Relaxed structures: P21/c As2Se3(010) on P21/m TiS3(001)

2 cells of As2Se3(010) on 6 of TiS3(001), with [100] along [1-20]; the film is strained by +0.2% and −2.7% in the plane and +0.7% along its normal. The learned potential PET-MAD placed the film on the substrate, for up to three pairs of terminations. DFT then relaxed up to 6 Å on each side of the interface, with the rest of the substrate held and the rest of the film rigid, and the same atoms of each slab alone.

The interface (40 As, 108 S, 60 Se and 36 Ti atoms), relaxed in r2SCAN+rVV10:
244
Lattice="6.8057 4.9879 0 -6.8057 9.9758 0 0 0 64" pbc="T T F"
S 0.845 1.92 7.409
S -2.547 4.876 7.405
S 0.856 4.876 7.405
S 4.258 4.876 7.405
S -2.558 6.908 7.409
S 0.845 6.908 7.409
S 4.248 6.908 7.409
S -5.95 9.864 7.405
S -2.547 9.864 7.405
S 0.856 9.864 7.405
S -2.558 11.896 7.409
S 0.845 11.896 7.409
Ti -0.85 5.892 8.905
Ti 2.552 5.892 8.905
Ti 5.955 5.892 8.905
Ti -4.253 10.88 8.905
Ti -0.851 10.88 8.905
Ti 2.552 10.88 8.905
S -0.85 3.399 9.805
S 2.553 3.399 9.805
S -4.253 8.387 9.805
S -0.85 8.387 9.805
S 2.553 8.387 9.805
S -0.85 13.374 9.805
S 0.852 0.9 10.669
S -2.551 5.888 10.669
S 0.852 5.888 10.669
S 4.254 5.888 10.669
S -2.551 10.876 10.669
S 0.852 10.876 10.669
Ti 0.851 3.394 11.564
Ti 4.253 3.394 11.564
Ti -2.552 8.382 11.564
Ti 0.851 8.382 11.564
Ti 4.254 8.382 11.564
Ti 0.851 13.37 11.564
S -0.851 2.369 13.053
S 2.552 2.369 13.053
S -0.851 4.398 13.081
S 2.552 4.398 13.081
S 5.955 4.398 13.081
S -4.253 7.357 13.053
S -0.851 7.357 13.053
S 2.552 7.357 13.053
S -4.253 9.386 13.081
S -0.851 9.386 13.081
S 2.552 9.386 13.081
S -0.851 12.345 13.053
S 0.851 1.03 16.115
S 0.851 3.06 16.142
S -2.552 6.018 16.115
S 0.851 6.018 16.115
S 4.253 6.018 16.115
S -2.552 8.047 16.142
S 0.851 8.047 16.142
S 4.253 8.047 16.142
S -2.552 11.006 16.115
S 0.851 11.006 16.115
S -2.552 13.035 16.142
S 0.851 13.035 16.142
Ti -0.851 2.034 17.631
Ti 2.552 2.034 17.631
Ti -4.253 7.022 17.631
Ti -0.851 7.022 17.631
Ti 2.552 7.022 17.631
Ti -0.851 12.01 17.631
S -0.851 4.532 18.528
S 2.552 4.532 18.528
S 5.955 4.532 18.528
S -4.253 9.519 18.528
S -0.851 9.519 18.528
S 2.552 9.519 18.528
S 0.851 2.034 19.404
S -2.552 7.022 19.404
S 0.851 7.022 19.404
S 4.253 7.022 19.404
S -2.552 12.009 19.404
S 0.851 12.009 19.404
Ti -2.552 4.531 20.301
Ti 0.851 4.531 20.301
Ti 4.253 4.531 20.301
Ti -5.955 9.519 20.301
Ti -2.552 9.519 20.301
Ti 0.851 9.519 20.301
S -0.851 3.506 21.79
S 2.552 3.506 21.79
S -0.851 5.535 21.817
S 2.552 5.535 21.817
S 5.955 5.535 21.817
S -4.253 8.494 21.79
S -0.851 8.494 21.79
S 2.552 8.494 21.79
S -4.253 10.523 21.817
S -0.851 10.523 21.817
S 2.552 10.523 21.817
S -0.851 13.482 21.79
S 0.851 2.167 24.852
S -2.552 4.196 24.879
S 0.851 4.196 24.879
S 4.253 4.196 24.879
S -2.552 7.155 24.852
S 0.851 7.155 24.852
S 4.253 7.155 24.852
S -5.955 9.184 24.879
S -2.552 9.184 24.879
S 0.851 9.184 24.879
S -2.552 12.143 24.852
S 0.851 12.143 24.852
Ti -0.851 3.171 26.368
Ti 2.552 3.171 26.368
Ti -4.253 8.159 26.368
Ti -0.851 8.159 26.368
Ti 2.552 8.159 26.368
Ti -0.851 13.147 26.368
S 5.953 5.67 27.249
S -0.853 5.671 27.267
S 2.55 5.668 27.254
S -4.251 10.652 27.253
S -0.843 10.65 27.265
S 2.556 10.657 27.273
S 0.851 3.172 28.136
S 4.253 3.17 28.133
S -2.551 8.159 28.142
S 0.852 8.161 28.142
S 4.256 8.163 28.14
S 0.853 13.143 28.137
Ti 0.841 0.67 29.021
Ti -2.547 5.671 29.045
Ti 0.861 5.671 29.032
Ti 4.257 5.675 29.024
Ti -2.556 10.654 29.026
Ti 0.855 10.65 29.042
S -0.842 1.681 30.546
S -0.835 4.646 30.523
S 5.932 4.637 30.492
S 2.562 4.655 30.529
S 2.559 6.689 30.521
S -4.247 9.639 30.515
S -4.277 11.672 30.499
S -0.846 11.681 30.512
S -4.255 6.684 30.569
S -0.844 6.681 30.556
S -0.849 9.642 30.561
S 2.561 9.634 30.553
Se -5.965 9.08 33.354
Se -2.554 11.618 33.391
Se -2.111 3.453 33.519
Se 1.288 5.947 33.563
As -3.732 8.548 34.119
As -0.33 11.041 34.144
As -1.858 5.753 34.278
As 1.536 8.251 34.292
Se 1.14 2.638 34.423
Se 4.533 5.123 34.407
Se -3.98 6.389 35.28
Se -0.583 8.88 35.303
As -3.56 12.011 35.521
As -0.151 14.508 35.485
As 1.358 4.746 35.633
As 4.767 7.244 35.595
Se -3.821 9.709 36.219
Se -0.4 12.219 36.233
Se -0.878 5.312 36.423
Se 2.547 7.821 36.424
Se 0.994 2.114 38.284
Se 4.397 4.608 38.284
Se -2.764 7.581 38.582
Se 0.639 10.075 38.582
As -1.221 2.618 39.178
As 2.182 5.112 39.178
As -3.081 5.331 39.405
As 0.322 7.825 39.405
Se -2.644 10.949 39.386
Se 0.759 13.443 39.386
As 2.028 1.591 40.397
As 5.43 4.085 40.397
Se -0.949 4.72 40.422
Se 2.454 7.214 40.422
As -2.91 8.84 40.623
As 0.493 11.334 40.623
Se 2.338 3.845 41.213
Se 5.741 6.338 41.213
Se -0.698 8.339 41.526
Se 2.705 10.833 41.526
Se -5.986 8.914 43.298
Se -2.583 11.408 43.298
Se -2.223 3.455 43.606
Se 1.179 5.949 43.606
As -3.777 8.412 44.197
As -0.375 10.906 44.197
Se 1.063 2.575 44.399
Se 4.466 5.069 44.399
As -1.909 5.708 44.432
As 1.494 8.202 44.432
Se -4.043 6.314 45.448
Se -0.64 8.808 45.448
As -3.609 11.934 45.414
As -0.206 14.428 45.414
As 1.312 4.679 45.642
As 4.715 7.173 45.642
Se -3.919 9.68 46.235
Se -0.516 12.174 46.235
Se -0.892 5.186 46.555
Se 2.511 7.68 46.555
Se 0.994 2.114 48.332
Se 4.397 4.608 48.332
Se -2.764 7.581 48.63
Se 0.639 10.075 48.63
As -1.221 2.618 49.225
As 2.182 5.112 49.225
Se -2.644 10.949 49.433
Se 0.759 13.443 49.433
As -3.081 5.331 49.452
As 0.322 7.825 49.452
As 2.028 1.591 50.444
As 5.43 4.085 50.444
Se -0.949 4.72 50.469
Se 2.454 7.214 50.469
As -2.91 8.84 50.67
As 0.493 11.334 50.67
Se 2.338 3.845 51.26
Se 5.741 6.338 51.26
Se -0.698 8.339 51.574
Se 2.705 10.833 51.574
Se -5.839 8.962 53.435
Se -2.436 11.456 53.435
Se -2.053 3.468 53.634
Se 1.35 5.962 53.634
As -3.623 8.449 54.338
As -0.22 10.943 54.338
Se 1.204 2.582 54.521
Se 4.607 5.076 54.521
As -1.754 5.734 54.469
As 1.649 8.228 54.469
Se -3.884 6.327 55.51
Se -0.481 8.821 55.51
As -3.472 11.959 55.536
As -0.069 14.453 55.536
As 1.472 4.734 55.686
As 4.875 7.228 55.686
Se -3.762 9.695 56.38
Se -0.359 12.189 56.38
Se -0.741 5.22 56.566
Se 2.662 7.714 56.566

The strained slab of P21/c As2Se3(010) alone (40 As and 60 Se atoms), relaxed in r2SCAN+rVV10:
100
Lattice="6.8057 4.9879 0 -6.8057 9.9758 0 0 0 38.4" pbc="T T F"
Se -5.966 9.008 7.574
Se -2.564 11.502 7.573
Se -2.148 3.471 7.769
Se 1.254 5.965 7.768
As -3.762 8.491 8.432
As -0.361 10.985 8.432
Se 1.114 2.618 8.613
Se 4.517 5.111 8.614
As -1.891 5.742 8.605
As 1.511 8.235 8.606
Se -4.005 6.354 9.64
Se -0.602 8.848 9.64
As -3.581 11.992 9.678
As -0.177 14.486 9.679
As 1.364 4.724 9.811
As 4.767 7.217 9.812
Se -3.868 9.722 10.483
Se -0.466 12.216 10.483
Se -0.85 5.263 10.703
Se 2.553 7.757 10.703
Se 0.892 2.126 12.559
Se 4.294 4.62 12.559
Se -2.867 7.594 12.857
Se 0.536 10.088 12.857
As -1.324 2.631 13.453
As 2.079 5.125 13.453
As -3.184 5.343 13.68
As 0.219 7.837 13.68
Se -2.747 10.962 13.661
Se 0.656 13.455 13.661
As 1.925 1.603 14.672
As 5.327 4.097 14.672
Se -1.052 4.733 14.697
Se 2.351 7.227 14.697
As -3.013 8.853 14.897
As 0.39 11.347 14.897
Se 2.235 3.857 15.488
Se 5.638 6.351 15.488
Se -0.801 8.352 15.801
Se 2.602 10.846 15.801
Se -6.089 8.927 17.572
Se -2.686 11.421 17.572
Se -2.326 3.467 17.881
Se 1.077 5.961 17.881
As -3.88 8.425 18.472
As -0.478 10.919 18.472
Se 0.96 2.587 18.673
Se 4.363 5.081 18.673
As -2.011 5.72 18.706
As 1.391 8.214 18.706
Se -4.146 6.327 19.723
Se -0.743 8.821 19.723
As -3.712 11.946 19.689
As -0.309 14.44 19.689
As 1.209 4.691 19.917
As 4.612 7.185 19.917
Se -4.022 9.693 20.51
Se -0.619 12.187 20.51
Se -0.995 5.199 20.829
Se 2.408 7.692 20.829
Se 0.892 2.126 22.606
Se 4.294 4.62 22.606
Se -2.867 7.594 22.904
Se 0.536 10.088 22.904
As -1.324 2.631 23.5
As 2.079 5.125 23.5
As -3.184 5.343 23.727
As 0.219 7.837 23.727
Se -2.747 10.962 23.708
Se 0.656 13.455 23.708
As 1.925 1.603 24.719
As 5.327 4.097 24.719
Se -1.052 4.733 24.744
Se 2.351 7.227 24.744
As -3.013 8.853 24.945
As 0.39 11.347 24.945
Se 2.235 3.857 25.535
Se 5.638 6.351 25.535
Se -0.801 8.352 25.848
Se 2.602 10.846 25.848
Se -5.942 8.975 27.71
Se -2.539 11.469 27.71
Se -2.156 3.481 27.908
Se 1.247 5.975 27.908
As -3.726 8.461 28.612
As -0.323 10.955 28.612
As -1.857 5.747 28.743
As 1.546 8.241 28.743
Se 1.101 2.594 28.796
Se 4.504 5.088 28.796
Se -3.987 6.339 29.784
Se -0.584 8.833 29.784
As -3.575 11.972 29.81
As -0.172 14.466 29.81
As 1.369 4.746 29.961
As 4.772 7.24 29.961
Se -3.865 9.708 30.655
Se -0.462 12.202 30.655
Se -0.843 5.232 30.84
Se 2.559 7.726 30.84
